Relaxed structures from a DFT study of the reaction C (adatom) + Si (top layer) → C (top layer) + Si (adatom) (incorporation of an adatom) on clean Si(001)-2×1, strained by +1.5% in its plane

They can include metastable forms and reference structures, such as a clean host or a free molecule. Learned potentials proposed many of the starting structures, and made any amorphous part.

A slab (CH32Si112), relaxed in r2SCAN+rVV10 with the first 64 atoms held:
145
Lattice="15.6054 0 0 0 15.6054 0 0 0 22.5" pbc="T T F"
H 1.951 0.807 6
H 5.852 0.807 6
H 9.753 0.807 6
H 13.655 0.807 6
H 1.951 3.094 6
H 5.852 3.094 6
H 9.753 3.094 6
H 13.655 3.094 6
H 1.951 4.708 6
H 5.852 4.708 6
H 9.753 4.708 6
H 13.655 4.708 6
H 1.951 6.996 6
H 5.852 6.996 6
H 9.753 6.996 6
H 13.655 6.996 6
H 1.951 8.61 6
H 5.852 8.61 6
H 9.753 8.61 6
H 13.655 8.61 6
H 1.951 10.897 6
H 5.852 10.897 6
H 9.753 10.897 6
H 13.655 10.897 6
H 1.951 12.511 6
H 5.852 12.511 6
H 9.753 12.511 6
H 13.655 12.511 6
H 1.951 14.798 6
H 5.852 14.798 6
H 9.753 14.798 6
H 13.655 14.798 6
Si 1.951 1.951 6.955
Si 5.852 1.951 6.955
Si 9.753 1.951 6.955
Si 13.655 1.951 6.955
Si 1.951 5.852 6.955
Si 5.852 5.852 6.955
Si 9.753 5.852 6.955
Si 13.655 5.852 6.955
Si 1.951 9.753 6.955
Si 5.852 9.753 6.955
Si 9.753 9.753 6.955
Si 13.655 9.753 6.955
Si 1.951 13.655 6.955
Si 5.852 13.655 6.955
Si 9.753 13.655 6.955
Si 13.655 13.655 6.955
Si 0 1.951 8.3
Si 3.901 1.951 8.3
Si 7.803 1.951 8.3
Si 11.704 1.951 8.3
Si 0 5.852 8.3
Si 3.901 5.852 8.3
Si 7.803 5.852 8.3
Si 11.704 5.852 8.3
Si 0 9.753 8.3
Si 3.901 9.753 8.3
Si 7.803 9.753 8.3
Si 11.704 9.753 8.3
Si 0 13.655 8.3
Si 3.901 13.655 8.3
Si 7.803 13.655 8.3
Si 11.704 13.655 8.3
Si 15.587 0.002 9.64
Si 15.54 3.901 9.64
Si 3.948 7.792 9.614
Si 7.8 7.809 9.648
Si 11.778 7.798 9.627
Si 15.598 7.799 9.635
Si 3.901 11.713 9.624
Si 7.751 11.702 9.637
Si 11.733 11.714 9.628
Si 15.548 11.705 9.629
Si 3.968 15.601 9.647
Si 3.93 3.908 9.658
Si 7.754 3.908 9.658
Si 11.697 3.91 9.664
Si 7.784 15.595 9.655
Si 11.733 15.593 9.664
Si 1.981 0.005 10.877
Si 1.918 3.904 10.878
Si 1.985 7.798 10.876
Si 9.818 7.806 10.883
Si 1.915 11.706 10.876
Si 9.75 11.705 10.865
Si 9.749 15.572 10.949
Si 9.71 3.95 10.952
Si 5.848 7.779 11.035
Si 5.803 11.716 11.044
Si 13.676 0.007 11.079
Si 5.846 3.926 11.12
Si 13.622 3.903 11.087
Si 13.696 7.784 11.067
Si 13.638 11.701 11.067
Si 5.886 15.595 11.111
Si 9.799 9.775 12.149
Si 1.948 1.954 12.187
Si 9.731 1.957 12.213
Si 1.952 5.852 12.19
Si 1.944 9.753 12.178
Si 1.947 13.658 12.179
Si 9.736 5.916 12.275
Si 9.706 13.585 12.267
Si 5.731 9.741 12.355
Si 13.685 9.739 12.438
Si 5.85 1.955 12.496
Si 13.649 1.95 12.486
Si 5.879 5.901 12.527
Si 13.653 5.851 12.485
Si 5.837 13.616 12.506
Si 13.682 13.655 12.455
Si 7.827 9.735 13.388
Si 3.779 1.851 13.715
Si 11.573 1.869 13.705
Si 7.908 2.048 13.73
Si 0.112 2.054 13.714
Si 0.113 5.745 13.711
Si 3.787 5.968 13.717
Si 11.615 5.995 13.745
Si 3.762 9.642 13.713
Si 11.677 9.581 13.709
Si 0.116 9.845 13.698
Si 0.121 13.549 13.709
Si 11.636 13.706 13.7
Si 3.767 13.752 13.715
Si 7.933 6.046 13.825
Si 7.855 13.406 13.836
Si 0.994 0.001 14.438
Si 2.907 3.91 14.439
Si 10.739 3.946 14.44
Si 0.994 7.794 14.437
Si 2.887 11.697 14.433
Si 10.989 11.629 14.501
Si 8.742 15.53 14.471
Si 8.852 8.094 14.935
Si 8.526 3.997 14.968
Si 8.693 11.396 14.962
Si 10.973 15.573 15.007
Si 3.222 0 15.128
Si 0.677 3.902 15.126
Si 3.219 7.803 15.14
Si 0.658 11.692 15.12
Si 11.229 7.815 15.232
C 8.104 9.707 15.232

A slab (CH32Si112), relaxed in r2SCAN+rVV10 with the first 64 atoms held:
145
Lattice="15.6054 0 0 0 15.6054 0 0 0 22.5" pbc="T T F"
H 1.951 0.807 6
H 5.852 0.807 6
H 9.753 0.807 6
H 13.655 0.807 6
H 1.951 3.094 6
H 5.852 3.094 6
H 9.753 3.094 6
H 13.655 3.094 6
H 1.951 4.708 6
H 5.852 4.708 6
H 9.753 4.708 6
H 13.655 4.708 6
H 1.951 6.996 6
H 5.852 6.996 6
H 9.753 6.996 6
H 13.655 6.996 6
H 1.951 8.61 6
H 5.852 8.61 6
H 9.753 8.61 6
H 13.655 8.61 6
H 1.951 10.897 6
H 5.852 10.897 6
H 9.753 10.897 6
H 13.655 10.897 6
H 1.951 12.511 6
H 5.852 12.511 6
H 9.753 12.511 6
H 13.655 12.511 6
H 1.951 14.798 6
H 5.852 14.798 6
H 9.753 14.798 6
H 13.655 14.798 6
Si 1.951 1.951 6.955
Si 5.852 1.951 6.955
Si 9.753 1.951 6.955
Si 13.655 1.951 6.955
Si 1.951 5.852 6.955
Si 5.852 5.852 6.955
Si 9.753 5.852 6.955
Si 13.655 5.852 6.955
Si 1.951 9.753 6.955
Si 5.852 9.753 6.955
Si 9.753 9.753 6.955
Si 13.655 9.753 6.955
Si 1.951 13.655 6.955
Si 5.852 13.655 6.955
Si 9.753 13.655 6.955
Si 13.655 13.655 6.955
Si 0 1.951 8.3
Si 3.901 1.951 8.3
Si 7.803 1.951 8.3
Si 11.704 1.951 8.3
Si 0 5.852 8.3
Si 3.901 5.852 8.3
Si 7.803 5.852 8.3
Si 11.704 5.852 8.3
Si 0 9.753 8.3
Si 3.901 9.753 8.3
Si 7.803 9.753 8.3
Si 11.704 9.753 8.3
Si 0 13.655 8.3
Si 3.901 13.655 8.3
Si 7.803 13.655 8.3
Si 11.704 13.655 8.3
Si 7.792 0.002 9.65
Si 11.76 0.004 9.645
Si 3.917 3.899 9.641
Si 7.753 3.899 9.646
Si 11.722 3.902 9.645
Si 15.545 3.901 9.635
Si 3.956 7.81 9.627
Si 15.593 7.808 9.634
Si 3.918 11.704 9.647
Si 7.74 11.704 9.641
Si 11.717 11.705 9.646
Si 15.541 11.704 9.638
Si 3.959 15.602 9.63
Si 15.59 15.602 9.64
Si 7.795 7.8 9.652
Si 11.753 7.798 9.651
Si 9.784 0.024 10.906
Si 1.919 3.9 10.876
Si 9.733 3.9 10.902
Si 1.982 7.809 10.873
Si 9.779 7.78 10.929
Si 1.915 11.705 10.879
Si 9.718 11.706 10.885
Si 1.984 15.602 10.874
Si 5.828 3.896 11.079
Si 13.634 3.903 11.082
Si 5.865 7.826 11.061
Si 13.69 7.819 11.069
Si 5.826 11.704 11.093
Si 13.628 11.707 11.088
Si 5.87 15.593 11.072
Si 13.685 15.6 11.081
Si 1.952 1.948 12.18
Si 9.793 1.972 12.237
Si 1.947 5.856 12.174
Si 1.952 9.755 12.187
Si 9.753 9.757 12.206
Si 1.951 13.655 12.186
Si 9.758 13.658 12.198
Si 9.771 5.815 12.253
Si 5.799 5.877 12.429
Si 13.68 5.875 12.448
Si 5.829 1.93 12.46
Si 13.662 1.942 12.467
Si 5.857 9.754 12.493
Si 13.658 9.759 12.482
Si 5.854 13.656 12.489
Si 13.653 13.653 12.488
Si 3.778 1.839 13.71
Si 11.631 1.82 13.747
Si 7.881 1.923 13.705
Si 0.118 2.049 13.699
Si 0.12 5.758 13.696
Si 7.819 5.869 13.687
Si 11.651 5.926 13.708
Si 3.768 5.966 13.701
Si 3.785 9.651 13.715
Si 11.599 9.65 13.724
Si 0.117 9.859 13.714
Si 7.922 9.866 13.738
Si 7.919 13.541 13.724
Si 0.117 13.552 13.714
Si 11.591 13.737 13.728
Si 3.784 13.757 13.714
Si 0.999 -0.001 14.438
Si 2.904 3.901 14.423
Si 1.001 7.808 14.436
Si 2.904 11.703 14.441
Si 10.71 11.693 14.447
Si 8.834 7.834 14.46
Si 8.851 15.549 14.452
Si 11.157 3.892 14.806
Si 8.465 3.953 14.865
Si 0.676 3.904 15.104
Si 3.229 7.805 15.133
Si 11.053 7.772 15.091
Si 0.675 11.705 15.129
Si 3.227 15.602 15.133
Si 8.478 11.707 15.151
Si 11.073 15.58 15.176
C 9.836 4.36 15.831

A slab (CH32Si112), relaxed in r2SCAN+rVV10 with the first 64 atoms held:
145
Lattice="15.6054 0 0 0 15.6054 0 0 0 22.5" pbc="T T F"
H 1.951 0.807 6
H 5.852 0.807 6
H 9.753 0.807 6
H 13.655 0.807 6
H 1.951 3.094 6
H 5.852 3.094 6
H 9.753 3.094 6
H 13.655 3.094 6
H 1.951 4.708 6
H 5.852 4.708 6
H 9.753 4.708 6
H 13.655 4.708 6
H 1.951 6.996 6
H 5.852 6.996 6
H 9.753 6.996 6
H 13.655 6.996 6
H 1.951 8.61 6
H 5.852 8.61 6
H 9.753 8.61 6
H 13.655 8.61 6
H 1.951 10.897 6
H 5.852 10.897 6
H 9.753 10.897 6
H 13.655 10.897 6
H 1.951 12.511 6
H 5.852 12.511 6
H 9.753 12.511 6
H 13.655 12.511 6
H 1.951 14.798 6
H 5.852 14.798 6
H 9.753 14.798 6
H 13.655 14.798 6
Si 1.951 1.951 6.955
Si 5.852 1.951 6.955
Si 9.753 1.951 6.955
Si 13.655 1.951 6.955
Si 1.951 5.852 6.955
Si 5.852 5.852 6.955
Si 9.753 5.852 6.955
Si 13.655 5.852 6.955
Si 1.951 9.753 6.955
Si 5.852 9.753 6.955
Si 9.753 9.753 6.955
Si 13.655 9.753 6.955
Si 1.951 13.655 6.955
Si 5.852 13.655 6.955
Si 9.753 13.655 6.955
Si 13.655 13.655 6.955
Si 0 1.951 8.3
Si 3.901 1.951 8.3
Si 7.803 1.951 8.3
Si 11.704 1.951 8.3
Si 0 5.852 8.3
Si 3.901 5.852 8.3
Si 7.803 5.852 8.3
Si 11.704 5.852 8.3
Si 0 9.753 8.3
Si 3.901 9.753 8.3
Si 7.803 9.753 8.3
Si 11.704 9.753 8.3
Si 0 13.655 8.3
Si 3.901 13.655 8.3
Si 7.803 13.655 8.3
Si 11.704 13.655 8.3
Si 3.967 0 9.639
Si 7.789 0 9.645
Si 11.767 0 9.64
Si 15.591 0 9.645
Si 3.914 3.896 9.635
Si 15.55 3.895 9.627
Si 3.958 7.803 9.633
Si 7.784 7.803 9.644
Si 11.751 7.803 9.647
Si 15.589 7.803 9.639
Si 3.915 11.709 9.636
Si 15.55 11.71 9.627
Si 7.754 3.907 9.651
Si 11.712 3.905 9.654
Si 7.753 11.699 9.651
Si 11.712 11.7 9.653
Si 9.788 -0.001 10.883
Si 1.919 3.894 10.873
Si 9.726 3.927 10.93
Si 1.98 7.801 10.875
Si 9.771 7.802 10.905
Si 1.919 11.708 10.873
Si 9.726 11.677 10.929
Si 1.987 15.604 10.879
Si 5.881 0.001 11.09
Si 13.683 0.001 11.091
Si 5.818 3.89 11.071
Si 13.641 3.884 11.065
Si 5.868 7.803 11.074
Si 13.679 7.804 11.076
Si 5.818 11.717 11.072
Si 13.641 11.722 11.065
Si 1.952 1.949 12.187
Si 9.755 1.947 12.204
Si 1.95 5.846 12.174
Si 1.95 9.755 12.175
Si 1.951 13.653 12.187
Si 9.755 13.656 12.203
Si 9.723 5.889 12.259
Si 9.723 9.716 12.258
Si 5.826 5.837 12.445
Si 13.696 5.831 12.439
Si 5.828 9.77 12.446
Si 13.696 9.777 12.441
Si 5.852 1.95 12.486
Si 13.656 1.951 12.488
Si 5.852 13.658 12.487
Si 13.655 13.656 12.489
Si 3.785 1.849 13.715
Si 11.593 1.832 13.725
Si 7.914 2.038 13.728
Si 0.118 2.054 13.715
Si 0.129 5.74 13.703
Si 7.843 5.764 13.727
Si 11.67 5.833 13.701
Si 3.78 5.949 13.694
Si 3.78 9.66 13.692
Si 7.844 9.845 13.726
Si 11.666 9.777 13.701
Si 0.128 9.867 13.706
Si 0.118 13.555 13.714
Si 7.916 13.567 13.727
Si 3.786 13.761 13.716
Si 11.592 13.776 13.726
Si 0.997 0.002 14.442
Si 2.903 3.901 14.439
Si 10.684 3.853 14.448
Si 0.996 7.804 14.422
Si 2.904 11.71 14.437
Si 10.68 11.756 14.449
Si 8.803 0 14.456
Si 8.355 7.804 14.813
Si 11.007 7.803 14.848
Si 3.226 0.003 15.129
Si 0.674 3.901 15.13
Si 8.462 3.911 15.098
Si 3.225 7.805 15.098
Si 0.675 11.708 15.131
Si 8.458 11.696 15.104
Si 11.037 0.001 15.155
C 9.678 7.79 15.911

A slab (CH32Si112), relaxed in r2SCAN+rVV10 with the first 64 atoms held:
145
Lattice="15.6054 0 0 0 15.6054 0 0 0 22.5" pbc="T T F"
H 1.951 0.807 6
H 5.852 0.807 6
H 9.753 0.807 6
H 13.655 0.807 6
H 1.951 3.094 6
H 5.852 3.094 6
H 9.753 3.094 6
H 13.655 3.094 6
H 1.951 4.708 6
H 5.852 4.708 6
H 9.753 4.708 6
H 13.655 4.708 6
H 1.951 6.996 6
H 5.852 6.996 6
H 9.753 6.996 6
H 13.655 6.996 6
H 1.951 8.61 6
H 5.852 8.61 6
H 9.753 8.61 6
H 13.655 8.61 6
H 1.951 10.897 6
H 5.852 10.897 6
H 9.753 10.897 6
H 13.655 10.897 6
H 1.951 12.511 6
H 5.852 12.511 6
H 9.753 12.511 6
H 13.655 12.511 6
H 1.951 14.798 6
H 5.852 14.798 6
H 9.753 14.798 6
H 13.655 14.798 6
Si 1.951 1.951 6.955
Si 5.852 1.951 6.955
Si 9.753 1.951 6.955
Si 13.655 1.951 6.955
Si 1.951 5.852 6.955
Si 5.852 5.852 6.955
Si 9.753 5.852 6.955
Si 13.655 5.852 6.955
Si 1.951 9.753 6.955
Si 5.852 9.753 6.955
Si 9.753 9.753 6.955
Si 13.655 9.753 6.955
Si 1.951 13.655 6.955
Si 5.852 13.655 6.955
Si 9.753 13.655 6.955
Si 13.655 13.655 6.955
Si 0 1.951 8.3
Si 3.901 1.951 8.3
Si 7.803 1.951 8.3
Si 11.704 1.951 8.3
Si 0 5.852 8.3
Si 3.901 5.852 8.3
Si 7.803 5.852 8.3
Si 11.704 5.852 8.3
Si 0 9.753 8.3
Si 3.901 9.753 8.3
Si 7.803 9.753 8.3
Si 11.704 9.753 8.3
Si 0 13.655 8.3
Si 3.901 13.655 8.3
Si 7.803 13.655 8.3
Si 11.704 13.655 8.3
Si 3.956 0.001 9.634
Si 11.719 3.9 9.648
Si 3.935 7.799 9.617
Si 7.765 7.802 9.627
Si 11.738 7.813 9.64
Si 15.589 7.795 9.631
Si 7.76 11.703 9.643
Si 11.741 11.707 9.625
Si 15.572 11.715 9.617
Si 3.928 3.907 9.659
Si 7.758 3.904 9.655
Si 15.531 3.908 9.652
Si 3.937 11.696 9.65
Si 7.798 15.597 9.658
Si 11.747 15.599 9.658
Si 15.574 15.602 9.654
Si 1.977 0.002 10.878
Si 1.915 3.903 10.881
Si 9.74 3.882 10.91
Si 1.972 7.798 10.878
Si 9.741 7.812 10.878
Si 1.933 11.705 10.877
Si 9.756 11.72 10.867
Si 9.779 15.575 10.945
Si 5.834 7.779 11.038
Si 13.666 11.738 11.037
Si 5.872 0.002 11.076
Si 5.847 3.918 11.117
Si 13.607 3.926 11.118
Si 13.68 7.794 11.053
Si 5.852 11.672 11.103
Si 13.661 15.601 11.114
Si 9.76 1.941 12.235
Si 1.945 1.951 12.187
Si 1.936 5.851 12.193
Si 9.746 5.853 12.168
Si 1.945 9.752 12.18
Si 9.725 9.788 12.159
Si 9.809 13.601 12.245
Si 1.953 13.655 12.181
Si 13.73 9.776 12.358
Si 5.847 1.945 12.487
Si 13.643 1.959 12.501
Si 5.865 5.896 12.505
Si 13.609 5.901 12.524
Si 5.82 9.676 12.471
Si 5.82 13.647 12.456
Si 13.649 13.634 12.513
Si 11.678 9.732 13.494
Si 3.779 1.852 13.713
Si 11.588 1.855 13.749
Si 0.111 2.056 13.718
Si 7.904 2.051 13.727
Si 0.093 5.758 13.719
Si 3.779 5.97 13.714
Si 7.977 6.087 13.682
Si 7.87 9.35 13.685
Si 3.767 9.628 13.713
Si 0.11 9.856 13.699
Si 0.124 13.548 13.709
Si 7.875 13.544 13.669
Si 3.776 13.758 13.715
Si 11.511 6.006 13.762
Si 11.598 13.599 13.808
C 8.547 7.761 14.278
Si 0.991 0.001 14.441
Si 2.909 3.913 14.438
Si 0.975 7.805 14.443
Si 8.657 11.439 14.422
Si 2.91 11.694 14.432
Si 8.835 15.577 14.421
Si 10.711 3.921 14.455
Si 10.335 7.921 14.72
Si 8.493 4.04 14.899
Si 10.94 11.531 14.861
Si 3.221 0.004 15.126
Si 0.677 3.909 15.12
Si 3.201 7.801 15.14
Si 0.679 11.697 15.113
Si 11.037 15.552 15.071
Si 11.733 9.445 15.851

A slab (CH32Si112), relaxed in r2SCAN+rVV10 with the first 64 atoms held:
145
Lattice="15.6054 0 0 0 15.6054 0 0 0 22.5" pbc="T T F"
H 1.951 0.807 6
H 5.852 0.807 6
H 9.753 0.807 6
H 13.655 0.807 6
H 1.951 3.094 6
H 5.852 3.094 6
H 9.753 3.094 6
H 13.655 3.094 6
H 1.951 4.708 6
H 5.852 4.708 6
H 9.753 4.708 6
H 13.655 4.708 6
H 1.951 6.996 6
H 5.852 6.996 6
H 9.753 6.996 6
H 13.655 6.996 6
H 1.951 8.61 6
H 5.852 8.61 6
H 9.753 8.61 6
H 13.655 8.61 6
H 1.951 10.897 6
H 5.852 10.897 6
H 9.753 10.897 6
H 13.655 10.897 6
H 1.951 12.511 6
H 5.852 12.511 6
H 9.753 12.511 6
H 13.655 12.511 6
H 1.951 14.798 6
H 5.852 14.798 6
H 9.753 14.798 6
H 13.655 14.798 6
Si 1.951 1.951 6.955
Si 5.852 1.951 6.955
Si 9.753 1.951 6.955
Si 13.655 1.951 6.955
Si 1.951 5.852 6.955
Si 5.852 5.852 6.955
Si 9.753 5.852 6.955
Si 13.655 5.852 6.955
Si 1.951 9.753 6.955
Si 5.852 9.753 6.955
Si 9.753 9.753 6.955
Si 13.655 9.753 6.955
Si 1.951 13.655 6.955
Si 5.852 13.655 6.955
Si 9.753 13.655 6.955
Si 13.655 13.655 6.955
Si 0 1.951 8.3
Si 3.901 1.951 8.3
Si 7.803 1.951 8.3
Si 11.704 1.951 8.3
Si 0 5.852 8.3
Si 3.901 5.852 8.3
Si 7.803 5.852 8.3
Si 11.704 5.852 8.3
Si 0 9.753 8.3
Si 3.901 9.753 8.3
Si 7.803 9.753 8.3
Si 11.704 9.753 8.3
Si 0 13.655 8.3
Si 3.901 13.655 8.3
Si 7.803 13.655 8.3
Si 11.704 13.655 8.3
Si 3.922 0 9.644
Si 3.967 3.907 9.649
Si 7.787 3.903 9.648
Si 11.763 3.902 9.646
Si 3.894 7.799 9.629
Si 7.731 7.803 9.63
Si 11.705 7.81 9.643
Si 15.545 7.794 9.624
Si 0.006 11.713 9.627
Si 3.973 11.698 9.643
Si 7.788 11.705 9.64
Si 11.775 11.705 9.627
Si 15.54 15.604 9.644
Si 15.571 3.91 9.663
Si 7.763 15.597 9.658
Si 11.72 15.6 9.654
Si 1.919 0.003 10.878
Si 1.979 3.907 10.883
Si 9.784 3.881 10.885
Si 1.905 7.798 10.879
Si 9.698 7.8 10.882
Si 1.992 11.705 10.88
Si 9.792 11.716 10.858
Si 9.743 15.582 10.932
Si 13.706 11.729 11.047
Si 5.834 0 11.09
Si 13.623 0.005 11.104
Si 5.89 3.917 11.109
Si 13.653 3.936 11.131
Si 5.796 7.784 11.05
Si 13.637 7.787 11.054
Si 5.89 11.677 11.099
Si 9.757 1.945 12.209
Si 1.947 1.953 12.185
Si 9.764 5.83 12.17
Si 1.934 5.854 12.199
Si 1.942 9.751 12.181
Si 9.717 9.789 12.154
Si 9.786 13.606 12.23
Si 1.953 13.658 12.183
Si 13.722 9.761 12.37
Si 5.855 1.954 12.491
Si 13.645 1.963 12.502
Si 5.861 5.889 12.503
Si 5.825 9.691 12.476
Si 5.834 13.64 12.471
Si 13.67 13.642 12.495
Si 13.588 5.909 12.553
Si 11.663 9.717 13.502
Si 0.117 1.857 13.715
Si 7.926 1.92 13.709
Si 3.783 2.054 13.71
Si 11.577 2.067 13.732
Si 3.78 5.757 13.718
Si 0.09 5.972 13.728
Si 7.959 6.152 13.689
Si 7.879 9.38 13.691
Si 0.108 9.65 13.708
Si 3.768 9.835 13.708
Si 3.78 13.545 13.715
Si 7.898 13.63 13.685
Si 0.129 13.762 13.717
Si 11.472 5.918 13.795
Si 11.627 13.504 13.78
C 8.554 7.794 14.31
Si 2.909 0 14.439
Si 0.985 3.918 14.444
Si 2.875 7.794 14.448
Si 0.994 11.701 14.434
Si 8.754 4.043 14.511
Si 8.609 11.482 14.453
Si 10.737 15.583 14.461
Si 10.355 7.907 14.724
Si 10.898 11.5 14.898
Si 8.512 15.565 14.973
Si 0.68 0.008 15.13
Si 3.219 3.903 15.119
Si 10.979 3.957 15.062
Si 0.65 7.813 15.142
Si 3.223 11.69 15.119
Si 11.733 9.45 15.873

A slab (CH32Si112), relaxed in r2SCAN+rVV10 with the first 64 atoms held:
145
Lattice="15.6054 0 0 0 15.6054 0 0 0 22.5" pbc="T T F"
H 1.951 0.807 6
H 5.852 0.807 6
H 9.753 0.807 6
H 13.655 0.807 6
H 1.951 3.094 6
H 5.852 3.094 6
H 9.753 3.094 6
H 13.655 3.094 6
H 1.951 4.708 6
H 5.852 4.708 6
H 9.753 4.708 6
H 13.655 4.708 6
H 1.951 6.996 6
H 5.852 6.996 6
H 9.753 6.996 6
H 13.655 6.996 6
H 1.951 8.61 6
H 5.852 8.61 6
H 9.753 8.61 6
H 13.655 8.61 6
H 1.951 10.897 6
H 5.852 10.897 6
H 9.753 10.897 6
H 13.655 10.897 6
H 1.951 12.511 6
H 5.852 12.511 6
H 9.753 12.511 6
H 13.655 12.511 6
H 1.951 14.798 6
H 5.852 14.798 6
H 9.753 14.798 6
H 13.655 14.798 6
Si 1.951 1.951 6.955
Si 5.852 1.951 6.955
Si 9.753 1.951 6.955
Si 13.655 1.951 6.955
Si 1.951 5.852 6.955
Si 5.852 5.852 6.955
Si 9.753 5.852 6.955
Si 13.655 5.852 6.955
Si 1.951 9.753 6.955
Si 5.852 9.753 6.955
Si 9.753 9.753 6.955
Si 13.655 9.753 6.955
Si 1.951 13.655 6.955
Si 5.852 13.655 6.955
Si 9.753 13.655 6.955
Si 13.655 13.655 6.955
Si 0 1.951 8.3
Si 3.901 1.951 8.3
Si 7.803 1.951 8.3
Si 11.704 1.951 8.3
Si 0 5.852 8.3
Si 3.901 5.852 8.3
Si 7.803 5.852 8.3
Si 11.704 5.852 8.3
Si 0 9.753 8.3
Si 3.901 9.753 8.3
Si 7.803 9.753 8.3
Si 11.704 9.753 8.3
Si 0 13.655 8.3
Si 3.901 13.655 8.3
Si 7.803 13.655 8.3
Si 11.704 13.655 8.3
Si 7.741 -0.001 9.646
Si 11.714 0.001 9.648
Si 7.763 3.902 9.647
Si 11.769 3.897 9.633
Si 3.895 7.808 9.642
Si 7.755 7.792 9.608
Si 11.72 7.8 9.623
Si 15.539 7.804 9.648
Si 3.967 11.697 9.645
Si 7.795 11.718 9.615
Si 11.769 11.709 9.626
Si 15.584 11.703 9.649
Si 3.962 3.912 9.663
Si 15.599 3.91 9.665
Si 3.923 15.598 9.654
Si 15.559 15.597 9.657
Si 9.775 3.851 10.844
Si 9.728 7.797 10.845
Si 9.782 11.756 10.844
Si 9.717 0.003 10.898
Si 1.991 3.935 10.93
Si 1.903 7.8 10.915
Si 1.98 11.689 10.886
Si 1.939 15.586 10.921
Si 5.84 7.77 11.017
Si 5.83 0.002 11.106
Si 13.624 0.004 11.088
Si 5.877 3.94 11.139
Si 13.67 3.908 11.1
Si 13.606 7.789 11.079
Si 5.916 11.708 11.063
Si 13.663 11.696 11.089
Si 9.762 5.806 12.102
Si 9.759 9.795 12.09
Si 9.745 1.948 12.199
Si 1.96 1.952 12.204
Si 1.893 9.766 12.213
Si 1.98 13.607 12.234
Si 9.747 13.661 12.195
Si 1.974 5.882 12.27
Si 5.968 9.704 12.358
Si 5.857 1.963 12.503
Si 13.649 1.952 12.494
Si 5.852 5.931 12.549
Si 13.619 5.859 12.505
Si 13.572 9.734 12.472
Si 5.878 13.635 12.496
Si 13.623 13.653 12.477
Si 3.901 9.72 13.474
Si 0.122 1.859 13.707
Si 7.924 1.909 13.732
Si 3.789 2.063 13.728
Si 11.577 2.057 13.721
Si 11.512 5.749 13.701
Si 0.082 5.961 13.729
Si 7.997 6.145 13.667
Si 8 9.467 13.658
Si 0.005 9.6 13.707
Si 11.496 9.859 13.694
Si 11.568 13.55 13.724
Si 0.083 13.731 13.703
Si 7.933 13.701 13.73
Si 3.771 5.938 13.826
Si 3.839 13.522 13.78
C 8.701 7.807 14.201
Si 10.503 7.803 14.315
Si 10.692 0.004 14.437
Si 0.978 3.927 14.437
Si 0.817 11.635 14.408
Si 8.794 4.015 14.468
Si 8.787 11.592 14.461
Si 2.926 15.591 14.464
Si 2.955 7.965 14.895
Si 3.132 11.514 14.905
Si 8.47 0.003 15.114
Si 11.015 3.91 15.123
Si 3.195 3.952 15.06
Si 11.009 11.693 15.125
Si 0.694 15.587 15.07
Si 0.572 7.809 15.156
Si 4.302 9.671 15.848
